Relaxed structures: Fm-3m LaBi(100) on P42/mnm SnO2(100)

2 cells of LaBi(100) on 3 of SnO2(100), with [011] along [010]; the film is strained by +2.5% and +1.4% in the plane and −0.3% along its normal. The learned potential PET-MAD placed the film on the substrate, for up to three pairs of terminations. DFT then relaxed up to 6 Å on each side of the interface, with the rest of the substrate held and the rest of the film rigid, and the same atoms of each slab alone.

The interface (8 Bi, 8 La, 48 O and 24 Sn atoms), relaxed in r2SCAN+rVV10:
88
Lattice="0 4.7519 0 -9.6145 0 0 0 0 44.8" pbc="T T F"
O -6.41 1.725 7.082
O -3.206 1.725 7.082
O -0.001 1.725 7.082
Sn -8.013 2.321 8.116
Sn -4.808 2.321 8.116
Sn -1.603 2.321 8.116
O -6.41 3.425 8.975
O -3.205 3.425 8.975
O 0 3.425 8.975
O -8.013 0.973 9.633
O -4.809 0.973 9.633
O -1.604 0.973 9.633
Sn -6.411 0.005 10.518
Sn -3.206 0.005 10.518
Sn -0.001 0.005 10.518
O -8.013 3.822 11.425
O -4.809 3.822 11.425
O -1.604 3.822 11.425
O -6.41 1.451 11.977
O -3.205 1.451 11.977
O 0 1.451 11.977
Sn -8.012 2.376 12.89
Sn -4.807 2.376 12.89
Sn -1.602 2.376 12.89
O -6.41 3.3 13.813
O -3.205 3.3 13.813
O 0 3.3 13.813
O -8.012 0.923 14.342
O -4.807 0.923 14.342
O -1.602 0.923 14.342
Sn -6.41 0 15.266
Sn -3.205 0 15.266
Sn 0 0 15.266
O -8.012 3.828 16.189
O -4.807 3.828 16.189
O -1.602 3.828 16.189
O -6.41 1.452 16.718
O -3.205 1.452 16.718
O 0 1.452 16.718
Sn -8.012 2.376 17.642
Sn -4.807 2.376 17.642
Sn -1.602 2.376 17.642
O -6.41 3.3 18.565
O -3.205 3.3 18.565
O 0 3.3 18.565
O -8.012 0.923 19.094
O -4.807 0.923 19.094
O -1.602 0.923 19.094
Sn -6.41 0 20.018
Sn -3.205 0 20.018
Sn 0 0 20.018
O -8.026 3.808 20.893
O -4.793 3.808 20.893
O -1.602 3.819 20.956
O -6.409 1.38 21.509
O -3.163 1.44 21.512
O -0.041 1.44 21.511
Sn -8.053 2.375 22.339
Sn -4.765 2.375 22.339
Sn -1.602 2.424 22.507
O -6.409 3.344 23.061
O -9.578 3.384 23.337
O -3.24 3.384 23.337
O -8.015 1.055 23.906
O -4.802 1.055 23.906
O -1.601 1.003 24.031
Sn -6.409 4.722 24.449
Sn -9.569 4.748 24.93
Sn -3.248 4.748 24.93
O -7.78 3.778 25.593
O -5.036 3.778 25.592
O -1.601 3.669 25.657
La -6.406 3.36 27.486
Bi -8.879 1.039 27.737
Bi -3.934 1.039 27.737
La -1.598 3.353 27.885
La -8.792 0.92 31.041
La -4.01 0.92 31.042
Bi -6.402 3.295 31.008
Bi -1.595 3.308 31.175
Bi -8.809 0.915 34.327
Bi -4.002 0.915 34.327
La -6.398 3.295 34.4
La -1.59 3.295 34.4
La -8.805 0.925 37.521
La -3.998 0.925 37.521
Bi -6.402 3.295 37.67
Bi -1.595 3.295 37.67

The strained slab of Fm-3m LaBi(100) alone (8 Bi and 8 La atoms), relaxed in r2SCAN+rVV10:
16
Lattice="0 4.7519 0 -9.6145 0 0 0 0 23.04" pbc="T T F"
Bi -8.8 0.952 6.53
Bi -3.993 0.952 6.53
La -6.396 3.328 6.694
La -1.589 3.328 6.694
La -8.796 0.947 9.848
La -3.989 0.947 9.848
Bi -6.393 3.323 9.917
Bi -1.586 3.323 9.917
Bi -8.796 0.935 13.148
Bi -3.988 0.935 13.148
La -6.384 3.315 13.222
La -1.577 3.315 13.222
La -8.792 0.945 16.342
La -3.984 0.945 16.342
Bi -6.389 3.316 16.491
Bi -1.581 3.316 16.491
